Relaxed point defects in MgZn2S3 (Cmc21)

Each is one defect in a periodic cell, named by the atoms that it adds and removes. Nearby atoms may have rearranged, and its site needn't be the most stable one. Unless it was free, the lattice is the bulk crystal's, which may come from another functional.

Cu in place of one Zn atom (CuMg24S72Zn47, charge -1), relaxed in r2SCAN:
144
Lattice="11.6438 6.7228 -6.3172 11.6438 -6.7228 6.3172 0 -13.4456 -6.3172" pbc="T T T"
Zn 7.779 -7.834 -9.481
Mg 11.653 -7.823 -9.47
Zn 15.503 -7.796 -9.458
Zn 9.703 -4.501 -9.467
Cu 13.592 -4.482 -9.517
Mg 11.68 -1.193 -9.476
S 5.815 -8.893 -8.756
S 17.47 -8.907 -8.767
S 11.644 -5.519 -8.782
S 11.637 1.177 -8.773
S 9.638 -8.999 -8.674
S 13.649 -9.01 -8.664
S 7.806 -5.645 -8.67
S 15.422 -5.641 -8.676
S 9.63 -2.283 -8.673
S 13.656 -2.316 -8.677
Mg 11.656 -5.567 -6.376
Zn 15.493 -5.621 -6.378
Zn 13.615 -2.263 -6.379
Zn 3.813 -12.32 -6.319
Zn 7.774 -12.331 -6.324
Mg 11.639 -12.301 -6.321
Zn 15.505 -12.334 -6.325
Zn 19.431 -12.333 -6.323
Zn 9.688 -8.97 -6.328
Zn 13.603 -8.972 -6.324
Mg 5.809 -8.948 -6.301
Mg 17.462 -8.936 -6.325
Zn 7.784 -5.614 -6.325
Zn 9.69 -2.259 -6.332
Mg 11.645 1.128 -6.33
S 5.817 -11.289 -5.612
S 17.463 -11.277 -5.606
S 11.644 -7.909 -5.602
S 5.821 -4.552 -5.604
S 17.461 -4.559 -5.6
S 11.646 -1.201 -5.6
S 11.641 5.526 -5.609
S 2.006 -11.168 -5.506
S 9.636 -11.165 -5.509
S 13.647 -11.171 -5.508
S 21.271 -11.167 -5.509
S 3.809 -7.802 -5.505
S 7.829 -7.807 -5.511
S 15.458 -7.809 -5.503
S 19.472 -7.805 -5.514
S 9.638 -4.448 -5.504
S 13.652 -4.446 -5.503
S 7.831 -1.082 -5.511
S 15.46 -1.08 -5.504
S 9.639 2.274 -5.508
S 13.648 2.273 -5.516
Zn 7.78 -14.551 -3.159
Mg 11.645 -14.588 -3.152
Zn 15.499 -14.552 -3.161
Mg 5.758 -11.245 -3.155
Zn 9.667 -11.192 -3.164
Zn 13.6 -11.192 -3.164
Mg 17.46 -11.225 -3.161
Mg 11.644 -7.857 -3.166
Zn 7.774 -7.84 -3.164
Zn 15.5 -7.83 -3.169
Zn 19.434 -7.836 -3.169
Zn 1.956 -4.48 -3.159
Mg 5.821 -4.51 -3.159
Zn 9.68 -4.47 -3.167
Zn 13.61 -4.468 -3.179
Mg 17.458 -4.508 -3.167
Zn 21.327 -4.475 -3.162
Zn 3.857 -1.11 -3.163
Zn 7.783 -1.113 -3.168
Mg 11.648 -1.15 -3.166
Zn 15.502 -1.107 -3.17
Zn 19.424 -1.112 -3.169
Mg 5.819 2.216 -3.151
Mg 17.464 2.212 -3.161
Zn 9.679 2.259 -3.161
Zn 13.603 2.26 -3.169
Zn 3.809 -7.853 -3.143
S 5.817 -8.892 -2.453
S 9.637 -15.725 -2.355
S 13.651 -15.726 -2.367
S 7.815 -12.357 -2.356
S 15.453 -12.357 -2.351
S 11.636 -12.248 -2.444
S 9.641 -8.997 -2.352
S 17.461 -8.888 -2.444
S 3.819 -5.633 -2.351
S 19.466 -5.641 -2.353
S 11.645 -5.523 -2.435
S 2.006 -2.286 -2.352
S 21.276 -2.28 -2.354
S 5.822 -2.172 -2.446
S 17.463 -2.172 -2.441
S 3.815 1.077 -2.364
S 7.829 1.076 -2.355
S 15.455 1.081 -2.351
S 19.47 1.075 -2.354
S 11.642 1.187 -2.448
S 13.646 -9.001 -2.348
S 7.83 -5.644 -2.349
S 15.456 -5.642 -2.342
S 9.638 -2.279 -2.349
S 13.653 -2.281 -2.343
Mg 11.668 -19.005 0.026
Zn 9.689 -15.703 -0.003
Zn 13.617 -15.749 -0.005
Zn 7.775 -12.335 -0.009
Mg 11.642 -12.317 0.006
Zn 15.506 -12.347 -0.001
Mg 5.811 -8.95 -0.014
Zn 9.684 -8.978 -0.008
Zn 13.601 -8.98 -0.004
Mg 17.468 -8.941 -0.002
Zn 3.865 -5.616 -0.009
Zn 7.78 -5.618 -0.006
Mg 11.641 -5.581 0.005
Zn 15.506 -5.615 -0.002
Zn 19.427 -5.614 -0.009
Zn 13.604 -2.251 -0.003
Zn 21.334 -2.253 -0.006
Zn 1.964 -2.247 0
Mg 5.811 -2.209 0.004
Zn 9.68 -2.249 -0.005
Mg 17.468 -2.219 0.001
S 11.65 -14.648 0.702
S 11.643 -7.918 0.721
S 5.827 -4.552 0.712
S 17.468 -4.555 0.718
S 11.642 -1.193 0.716
S 9.635 -11.167 0.808
S 13.649 -11.168 0.807
S 7.825 -7.811 0.803
S 15.458 -7.81 0.807
S 9.633 -4.442 0.809
S 13.649 -4.445 0.804
S 3.813 -1.082 0.811
S 7.828 -1.08 0.808
S 15.461 -1.08 0.808
S 19.473 -1.084 0.804
Mg 11.644 -7.865 3.17
Zn 9.683 -4.472 3.157
Zn 13.601 -4.476 3.156
S 11.637 -5.532 3.875

Cu in place of one Zn atom (CuMg24S72Zn47, charge +1, atomic moments summing to 1.6 μB), relaxed in r2SCAN:
144
Lattice="11.6438 6.7228 -6.3172 11.6438 -6.7228 6.3172 0 -13.4456 -6.3172" pbc="T T T"
Mg 11.629 -7.885 -9.462
Zn 7.784 -7.836 -9.481
Zn 15.473 -7.836 -9.499
Zn 9.666 -4.472 -9.478
Cu 13.548 -4.5 -9.479
Mg 11.638 -1.161 -9.484
S 5.822 -8.891 -8.76
S 17.445 -8.862 -8.763
S 11.644 -5.531 -8.759
S 11.651 1.177 -8.765
S 9.626 -9.012 -8.66
S 13.645 -9.008 -8.665
S 7.828 -5.647 -8.663
S 15.408 -5.616 -8.7
S 9.638 -2.288 -8.663
S 13.676 -2.341 -8.712
Zn 3.893 -12.335 -6.318
Zn 7.791 -12.34 -6.325
Mg 11.643 -12.308 -6.318
Zn 15.508 -12.341 -6.32
Zn 19.427 -12.342 -6.319
Zn 9.682 -8.981 -6.319
Zn 13.601 -8.982 -6.32
Mg 5.834 -8.93 -6.32
Mg 17.469 -8.94 -6.312
Zn 7.779 -5.614 -6.32
Mg 11.626 -5.596 -6.303
Zn 15.492 -5.609 -6.324
Zn 9.681 -2.254 -6.319
Zn 13.604 -2.283 -6.34
Mg 11.647 1.146 -6.317
S 5.835 -11.272 -5.605
S 17.469 -11.279 -5.604
S 11.644 -7.929 -5.6
S 17.455 -4.561 -5.626
S 5.826 -4.548 -5.601
S 11.656 -1.206 -5.631
S 11.648 5.532 -5.589
S 9.637 -11.169 -5.505
S 13.653 -11.17 -5.51
S 21.284 -11.164 -5.498
S 3.824 -7.786 -5.509
S 7.835 -7.802 -5.505
S 15.453 -7.799 -5.517
S 19.479 -7.805 -5.505
S 13.641 -4.456 -5.511
S 9.631 -4.441 -5.506
S 7.834 -1.079 -5.507
S 15.444 -1.091 -5.524
S 9.639 2.28 -5.505
S 13.653 2.281 -5.503
S 2.06 -11.132 -5.443
Zn 7.783 -14.551 -3.169
Mg 11.636 -14.588 -3.152
Zn 15.508 -14.551 -3.161
Mg 5.814 -11.216 -3.165
Zn 9.676 -11.19 -3.164
Zn 13.602 -11.196 -3.164
Mg 17.462 -11.231 -3.158
Mg 11.64 -7.875 -3.152
Zn 3.866 -7.827 -3.172
Zn 7.787 -7.831 -3.164
Zn 15.498 -7.829 -3.161
Zn 19.425 -7.833 -3.163
Zn 1.96 -4.469 -3.168
Mg 5.821 -4.508 -3.156
Zn 9.676 -4.472 -3.159
Zn 13.6 -4.478 -3.156
Mg 17.464 -4.509 -3.167
Zn 21.325 -4.473 -3.158
Mg 11.644 -1.155 -3.17
Zn 3.856 -1.112 -3.158
Zn 7.782 -1.112 -3.162
Zn 15.496 -1.113 -3.167
Zn 19.428 -1.111 -3.165
Mg 5.825 2.219 -3.156
Zn 9.678 2.246 -3.161
Zn 13.601 2.24 -3.16
Mg 17.463 2.223 -3.154
S 17.463 -2.17 -2.454
S 7.817 -12.364 -2.352
S 11.637 -12.251 -2.443
S 5.819 -8.886 -2.445
S 17.463 -8.89 -2.449
S 11.638 -5.534 -2.447
S 9.636 -2.281 -2.35
S 13.649 -2.288 -2.354
S 5.817 -2.167 -2.443
S 11.64 1.181 -2.45
S 9.627 -15.725 -2.343
S 13.655 -15.73 -2.342
S 15.454 -12.363 -2.348
S 9.631 -9.004 -2.343
S 13.651 -9.007 -2.348
S 3.805 -5.648 -2.349
S 7.827 -5.644 -2.344
S 15.458 -5.64 -2.349
S 19.473 -5.645 -2.348
S 2.004 -2.283 -2.346
S 21.283 -2.28 -2.343
S 3.809 1.085 -2.333
S 7.826 1.076 -2.349
S 15.458 1.079 -2.35
S 19.474 1.082 -2.344
Mg 11.66 -19.018 0.044
Zn 9.686 -15.696 -0.004
Zn 13.623 -15.668 -0.011
Zn 7.785 -12.339 -0.009
Mg 11.642 -12.293 -0.001
Zn 15.508 -12.315 -0.007
Zn 9.686 -8.975 -0.001
Zn 13.605 -8.967 -0.003
Mg 5.828 -8.934 0.001
Mg 17.468 -8.935 0
Zn 3.86 -5.614 -0.004
Zn 7.785 -5.61 -0.001
Mg 11.641 -5.581 -0.002
Zn 15.507 -5.613 -0.004
Zn 19.427 -5.611 -0.003
Zn 1.954 -2.257 -0.006
Zn 9.689 -2.254 -0.004
Zn 13.602 -2.252 -0.007
Zn 21.328 -2.251 -0.001
Mg 5.828 -2.221 -0.001
Mg 17.465 -2.22 -0.004
S 11.652 -14.641 0.711
S 11.644 -7.915 0.722
S 5.817 -4.558 0.718
S 17.466 -4.558 0.717
S 11.646 -1.199 0.722
S 9.631 -11.168 0.817
S 13.651 -11.16 0.808
S 7.832 -7.802 0.81
S 15.459 -7.799 0.818
S 9.64 -4.444 0.82
S 13.65 -4.444 0.81
S 3.808 -1.077 0.804
S 7.831 -1.084 0.807
S 15.455 -1.086 0.814
S 19.474 -1.085 0.811
Zn 13.609 -4.469 3.145
Mg 11.643 -7.856 3.169
Zn 9.685 -4.472 3.163
S 11.657 -5.514 3.909

Cu in place of one Zn atom (CuMg24S72Zn47, atomic moments summing to 0.8 μB), relaxed in r2SCAN:
144
Lattice="11.6438 6.7228 -6.3172 11.6438 -6.7228 6.3172 0 -13.4456 -6.3172" pbc="T T T"
Mg 11.629 -7.892 -9.484
Zn 7.783 -7.838 -9.48
Zn 15.459 -7.8 -9.48
Zn 9.709 -4.505 -9.485
Cu 13.597 -4.487 -9.505
Mg 11.679 -1.192 -9.485
S 5.816 -8.891 -8.761
S 17.439 -8.858 -8.763
S 11.675 -5.569 -8.787
S 11.656 1.162 -8.771
S 9.626 -9.017 -8.664
S 13.64 -9.013 -8.664
S 7.838 -5.649 -8.666
S 9.653 -2.302 -8.675
S 13.723 -2.338 -8.701
S 15.392 -5.606 -8.626
Zn 13.632 -2.275 -6.362
Zn 3.828 -12.318 -6.314
Zn 7.772 -12.338 -6.32
Mg 11.64 -12.305 -6.319
Zn 15.505 -12.339 -6.321
Zn 19.423 -12.34 -6.322
Zn 9.685 -8.977 -6.321
Zn 13.599 -8.98 -6.319
Mg 5.819 -8.943 -6.314
Mg 17.464 -8.938 -6.315
Zn 7.785 -5.614 -6.321
Mg 11.658 -5.593 -6.345
Zn 15.497 -5.622 -6.295
Zn 9.692 -2.263 -6.33
Mg 11.649 1.135 -6.324
S 5.805 -11.282 -5.595
S 17.464 -11.277 -5.604
S 11.644 -7.923 -5.596
S 5.826 -4.555 -5.602
S 17.465 -4.558 -5.597
S 11.667 -1.212 -5.629
S 11.639 5.523 -5.612
S 9.63 -11.17 -5.509
S 13.649 -11.172 -5.508
S 21.274 -11.168 -5.512
S 1.965 -11.141 -5.506
S 3.815 -7.799 -5.515
S 7.829 -7.808 -5.51
S 15.455 -7.815 -5.496
S 19.474 -7.805 -5.51
S 9.648 -4.453 -5.514
S 13.647 -4.448 -5.497
S 7.839 -1.089 -5.51
S 15.46 -1.084 -5.507
S 9.639 2.271 -5.508
S 13.652 2.278 -5.51
Mg 11.635 -14.588 -3.157
Zn 15.5 -14.551 -3.165
Zn 7.777 -14.547 -3.162
Zn 9.672 -11.191 -3.167
Zn 13.603 -11.195 -3.163
Mg 17.473 -11.231 -3.159
Mg 11.646 -7.867 -3.154
Zn 3.881 -7.819 -3.172
Zn 7.794 -7.83 -3.167
Zn 15.505 -7.837 -3.154
Zn 19.44 -7.842 -3.167
Zn 1.963 -4.474 -3.168
Mg 5.825 -4.503 -3.158
Zn 9.684 -4.471 -3.165
Zn 13.604 -4.473 -3.158
Mg 17.47 -4.51 -3.154
Zn 21.331 -4.486 -3.159
Mg 11.652 -1.154 -3.176
Zn 3.856 -1.106 -3.16
Zn 7.785 -1.113 -3.164
Zn 15.505 -1.112 -3.161
Zn 19.429 -1.11 -3.166
Mg 5.817 2.217 -3.153
Zn 9.678 2.244 -3.162
Zn 13.606 2.245 -3.164
Mg 17.457 2.233 -3.155
Mg 5.779 -11.218 -3.148
S 13.646 -15.719 -2.361
S 7.806 -12.354 -2.354
S 15.46 -12.36 -2.353
S 11.635 -12.251 -2.443
S 5.835 -8.882 -2.441
S 17.473 -8.894 -2.443
S 11.644 -5.531 -2.436
S 2.006 -2.285 -2.352
S 9.642 -2.279 -2.354
S 21.281 -2.29 -2.352
S 5.819 -2.165 -2.442
S 17.469 -2.172 -2.443
S 19.465 1.084 -2.351
S 11.642 1.181 -2.449
S 9.626 -15.723 -2.348
S 9.641 -9.003 -2.348
S 13.651 -9.006 -2.345
S 19.476 -5.653 -2.348
S 3.818 -5.635 -2.348
S 7.831 -5.64 -2.349
S 15.46 -5.644 -2.346
S 13.654 -2.283 -2.346
S 3.805 1.087 -2.344
S 7.822 1.075 -2.348
S 15.459 1.08 -2.348
Mg 11.637 -19.025 -0.004
Zn 9.685 -15.7 -0.003
Zn 13.604 -15.7 -0.018
Zn 7.78 -12.336 -0.007
Mg 11.643 -12.303 0.003
Zn 15.509 -12.336 -0.008
Zn 9.687 -8.977 -0.004
Zn 13.606 -8.974 -0.003
Mg 5.826 -8.941 0.004
Mg 17.47 -8.941 0.001
Zn 3.865 -5.615 -0.003
Zn 7.782 -5.61 -0.004
Mg 11.643 -5.581 0.006
Zn 15.507 -5.614 -0.004
Zn 19.426 -5.618 -0.004
Zn 1.954 -2.253 -0.007
Zn 9.686 -2.251 -0.007
Zn 13.603 -2.252 -0.003
Zn 21.328 -2.259 -0.007
Mg 5.813 -2.207 0.005
Mg 17.467 -2.221 0.001
S 11.646 -14.639 0.707
S 11.647 -7.918 0.716
S 17.467 -4.559 0.718
S 5.822 -4.547 0.717
S 11.644 -1.195 0.716
S 9.634 -11.168 0.812
S 13.653 -11.167 0.805
S 7.834 -7.803 0.808
S 15.462 -7.804 0.813
S 9.636 -4.441 0.809
S 13.653 -4.445 0.808
S 3.798 -1.067 0.814
S 7.829 -1.083 0.809
S 15.46 -1.084 0.809
S 19.474 -1.087 0.808
Mg 11.642 -7.869 3.161
Zn 9.676 -4.468 3.152
Zn 13.599 -4.466 3.153
S 11.636 -5.53 3.864
